Relaxed structures: P21/m TiS3(001) on R-3c Al2O3(01-12)

4 cells of TiS3(001) on 3 of Al2O3(01-12), with [100] along [01-1-1]; the film is strained by +4.7% and +2.5% in the plane and −1.9% along its normal. The learned potential PET-MAD placed the film on the substrate, for up to three pairs of terminations. DFT then relaxed up to 6 Å on each side of the interface, with the rest of the substrate held and the rest of the film rigid, and the same atoms of each slab alone.

The interface (60 Al, 90 O, 72 S and 24 Ti atoms), relaxed in r2SCAN+rVV10:
246
Lattice="0 5.1145 0 -14.2472 0 0 0 0 56" pbc="T T F"
O -11.106 1.017 7.441
O -6.357 1.017 7.441
O -1.608 1.017 7.441
O -10.264 3.575 7.443
O -5.515 3.575 7.443
O -0.766 3.575 7.443
Al -9.633 0.123 7.85
Al -4.884 0.123 7.85
Al -0.135 0.123 7.85
Al -11.737 2.68 7.85
Al -6.988 2.68 7.85
Al -2.239 2.68 7.85
O -13.317 1.597 8.356
O -8.568 1.597 8.356
O -3.819 1.597 8.356
O -12.803 4.154 8.356
O -8.053 4.154 8.356
O -3.304 4.154 8.356
Al -11.89 0.474 9.131
Al -7.141 0.474 9.131
Al -2.392 0.474 9.131
Al -14.229 3.032 9.132
Al -9.48 3.032 9.132
Al -4.731 3.032 9.132
O -11.137 2.291 9.581
O -6.388 2.291 9.581
O -1.639 2.291 9.581
O -10.233 4.849 9.581
O -5.484 4.849 9.581
O -0.735 4.849 9.581
O -12.609 0.562 10.857
O -7.86 0.562 10.857
O -3.111 0.562 10.857
O -13.511 3.118 10.858
O -8.762 3.118 10.858
O -4.013 3.118 10.858
Al -11.872 2.348 11.243
Al -7.122 2.348 11.243
Al -2.373 2.348 11.243
Al -9.499 4.905 11.244
Al -4.75 4.905 11.244
Al -0.001 4.905 11.244
O -10.418 1.233 11.951
O -5.669 1.233 11.951
O -0.92 1.233 11.951
O -10.953 3.791 11.951
O -6.203 3.791 11.951
O -1.454 3.791 11.951
Al -11.873 0.119 12.659
Al -7.124 0.119 12.659
Al -2.374 0.119 12.659
Al -9.498 2.676 12.659
Al -4.749 2.676 12.659
Al 0 2.676 12.659
O -12.6 1.909 13.014
O -7.851 1.909 13.014
O -3.102 1.909 13.014
O -13.52 4.466 13.014
O -8.771 4.466 13.014
O -4.022 4.466 13.014
O -11.145 0.206 14.36
O -6.396 0.206 14.36
O -1.647 0.206 14.36
O -10.225 2.763 14.36
O -5.476 2.763 14.36
O -0.727 2.763 14.36
Al -11.873 1.996 14.715
Al -7.124 1.996 14.715
Al -2.374 1.996 14.715
Al -9.498 4.553 14.715
Al -4.749 4.553 14.715
Al 0 4.553 14.715
O -13.327 0.881 15.423
O -8.578 0.881 15.423
O -3.829 0.881 15.423
O -12.793 3.438 15.423
O -8.044 3.438 15.423
O -3.295 3.438 15.423
Al -9.498 2.323 16.131
Al -4.749 2.323 16.131
Al 0 2.323 16.131
Al -11.873 4.881 16.131
Al -7.124 4.881 16.131
Al -2.374 4.881 16.131
O -11.145 1.556 16.486
O -6.396 1.556 16.486
O -1.647 1.556 16.486
O -10.225 4.114 16.486
O -5.476 4.114 16.486
O -0.727 4.114 16.486
O -13.52 2.411 17.832
O -8.771 2.411 17.832
O -4.022 2.411 17.832
O -12.6 4.968 17.832
O -7.851 4.968 17.832
O -3.102 4.968 17.832
Al -11.873 1.643 18.187
Al -7.124 1.643 18.187
Al -2.374 1.643 18.187
Al -9.498 4.201 18.187
Al -4.749 4.201 18.187
Al 0 4.201 18.187
O -10.418 0.527 18.878
O -5.671 0.527 18.878
O -0.92 0.528 18.881
O -10.951 3.083 18.88
O -6.204 3.084 18.876
O -1.455 3.085 18.88
Al -9.501 1.966 19.596
Al -4.746 1.966 19.588
Al -0.001 1.969 19.598
Al -11.876 4.523 19.59
Al -7.125 4.522 19.591
Al -2.373 4.526 19.597
O -12.605 1.201 19.979
O -7.86 1.198 19.986
O -3.105 1.201 19.984
O -13.517 3.757 19.982
O -8.765 3.754 19.988
O -4.016 3.76 19.978
O -5.483 2.023 21.245
O -10.227 2.014 21.265
O -0.722 2.026 21.268
O -11.142 4.574 21.25
O -6.394 4.572 21.254
O -1.652 4.577 21.267
Al -11.893 1.281 21.697
Al -7.141 1.285 21.702
Al -2.364 1.279 21.707
Al -9.491 3.835 21.71
Al -4.728 3.847 21.696
Al -0.006 3.832 21.706
O -13.326 0.155 22.461
O -8.571 0.158 22.495
O -3.815 0.164 22.476
O -12.808 2.716 22.472
O -8.057 2.717 22.492
O -3.299 2.717 22.465
Al -9.637 1.634 23.02
Al -4.855 1.646 22.96
Al -0.105 1.643 23.042
Al -11.773 4.192 22.972
Al -6.992 4.19 22.99
Al -2.26 4.198 23.035
O -11.134 0.742 23.377
O -6.339 0.753 23.353
O -1.599 0.755 23.385
O -10.289 3.307 23.379
O -5.501 3.304 23.378
O -0.77 3.311 23.405
S -13.614 1.372 25.831
S -2.848 4.471 25.89
S -9.822 1.392 25.953
S -2.95 1.383 26.042
S -13.427 4.466 26.022
S -6.529 4.497 26.026
S -6.389 1.408 26.14
S -9.974 4.486 26.132
Ti -1.084 0.363 27.417
Ti -4.666 0.321 27.491
Ti -8.183 0.399 27.547
Ti -11.726 0.455 27.456
S -1.073 2.938 28.33
S -11.755 2.951 28.341
S -8.195 2.947 28.385
S -4.636 2.932 28.359
S -13.547 0.405 29.156
S -10.005 0.411 29.231
S -2.835 0.354 29.179
S -6.395 0.365 29.256
Ti -13.538 2.942 30.085
Ti -9.976 2.942 30.085
Ti -6.414 2.942 30.085
Ti -2.852 2.942 30.085
S -11.758 1.915 31.536
S -8.197 1.915 31.536
S -4.635 1.915 31.536
S -1.073 1.915 31.536
S -11.758 3.946 31.567
S -8.196 3.946 31.567
S -4.635 3.946 31.567
S -1.073 3.946 31.567
S -13.539 0.541 34.567
S -9.977 0.541 34.567
S -6.416 0.541 34.567
S -2.854 0.541 34.567
S -13.538 2.571 34.595
S -9.976 2.571 34.595
S -6.415 2.571 34.595
S -2.853 2.571 34.595
Ti -11.757 1.546 36.049
Ti -8.196 1.546 36.049
Ti -4.634 1.546 36.049
Ti -1.072 1.546 36.049
S -11.757 4.109 36.929
S -8.196 4.109 36.929
S -4.634 4.109 36.929
S -1.072 4.109 36.929
S -13.539 1.545 37.775
S -9.977 1.545 37.775
S -6.415 1.545 37.775
S -2.853 1.545 37.775
Ti -13.538 4.108 38.657
Ti -9.976 4.108 38.657
Ti -6.414 4.108 38.657
Ti -2.852 4.108 38.657
S -11.758 3.081 40.108
S -8.197 3.081 40.108
S -4.635 3.081 40.108
S -1.073 3.081 40.108
S -11.758 5.112 40.139
S -8.196 5.112 40.139
S -4.635 5.112 40.139
S -1.073 5.112 40.139
S -13.539 1.706 43.139
S -9.977 1.706 43.139
S -6.416 1.706 43.139
S -2.854 1.706 43.139
S -13.538 3.737 43.167
S -9.976 3.737 43.167
S -6.415 3.737 43.167
S -2.853 3.737 43.167
Ti -11.757 2.711 44.621
Ti -8.196 2.711 44.621
Ti -4.634 2.711 44.621
Ti -1.072 2.711 44.621
S -11.756 0.155 45.5
S -8.194 0.155 45.5
S -4.633 0.155 45.5
S -1.071 0.155 45.5
S -13.538 2.706 46.331
S -9.977 2.706 46.331
S -6.415 2.706 46.331
S -2.853 2.706 46.331
Ti -13.537 0.148 47.217
Ti -9.975 0.148 47.217
Ti -6.413 0.148 47.217
Ti -2.851 0.148 47.217
S -11.752 1.165 48.68
S -8.19 1.165 48.68
S -4.629 1.165 48.68
S -1.067 1.165 48.68
S -11.765 4.247 48.676
S -8.203 4.247 48.676
S -4.641 4.247 48.676
S -1.079 4.247 48.676

The strained slab of P21/m TiS3(001) alone (72 S and 24 Ti atoms), relaxed in r2SCAN+rVV10:
96
Lattice="0 5.1145 0 -14.2472 0 0 0 0 35.84" pbc="T T F"
S -13.56 1.383 6.575
S -9.998 1.384 6.576
S -6.437 1.384 6.576
S -2.875 1.384 6.577
S -13.539 4.464 6.575
S -9.977 4.464 6.574
S -6.415 4.464 6.574
S -2.854 4.465 6.574
Ti -11.769 0.365 8.043
Ti -8.207 0.365 8.043
Ti -4.645 0.365 8.043
Ti -1.083 0.365 8.043
S -11.768 2.925 8.922
S -8.207 2.925 8.922
S -4.645 2.925 8.922
S -1.083 2.925 8.922
S -13.549 0.364 9.773
S -9.988 0.364 9.772
S -6.426 0.364 9.773
S -2.864 0.364 9.773
Ti -13.549 2.924 10.651
Ti -9.987 2.924 10.651
Ti -6.425 2.924 10.651
Ti -2.864 2.924 10.651
S -11.769 1.897 12.103
S -8.208 1.897 12.103
S -4.646 1.897 12.103
S -1.084 1.897 12.103
S -11.769 3.928 12.134
S -8.207 3.928 12.134
S -4.646 3.928 12.134
S -1.084 3.928 12.134
S -13.55 0.522 15.133
S -9.989 0.522 15.133
S -6.427 0.522 15.133
S -2.865 0.522 15.133
S -13.549 2.552 15.162
S -9.987 2.552 15.162
S -6.426 2.552 15.162
S -2.864 2.552 15.162
Ti -11.768 1.527 16.615
Ti -8.207 1.527 16.615
Ti -4.645 1.527 16.615
Ti -1.083 1.527 16.615
S -11.768 4.09 17.496
S -8.207 4.09 17.496
S -4.645 4.09 17.496
S -1.083 4.09 17.496
S -13.55 1.526 18.341
S -9.988 1.526 18.341
S -6.426 1.526 18.341
S -2.864 1.526 18.341
Ti -13.549 4.089 19.224
Ti -9.987 4.089 19.224
Ti -6.425 4.089 19.224
Ti -2.864 4.089 19.224
S -11.769 3.062 20.675
S -8.208 3.062 20.675
S -4.646 3.062 20.675
S -1.084 3.062 20.675
S -11.769 5.093 20.706
S -8.207 5.093 20.706
S -4.646 5.093 20.706
S -1.084 5.093 20.706
S -13.55 1.688 23.706
S -9.989 1.688 23.706
S -6.427 1.688 23.706
S -2.865 1.688 23.706
S -13.549 3.718 23.734
S -9.987 3.718 23.734
S -6.426 3.718 23.734
S -2.864 3.718 23.734
Ti -11.768 2.692 25.188
Ti -8.207 2.692 25.188
Ti -4.645 2.692 25.188
Ti -1.083 2.692 25.188
S -11.767 0.136 26.067
S -8.206 0.136 26.067
S -4.644 0.136 26.067
S -1.082 0.136 26.067
S -13.55 2.687 26.898
S -9.988 2.687 26.898
S -6.426 2.687 26.898
S -2.864 2.687 26.898
Ti -13.548 0.13 27.784
Ti -9.986 0.13 27.784
Ti -6.424 0.13 27.784
Ti -2.862 0.13 27.784
S -11.763 1.147 29.247
S -8.201 1.147 29.247
S -4.64 1.147 29.247
S -1.078 1.147 29.247
S -11.776 4.229 29.243
S -8.214 4.229 29.243
S -4.652 4.229 29.243
S -1.091 4.229 29.243
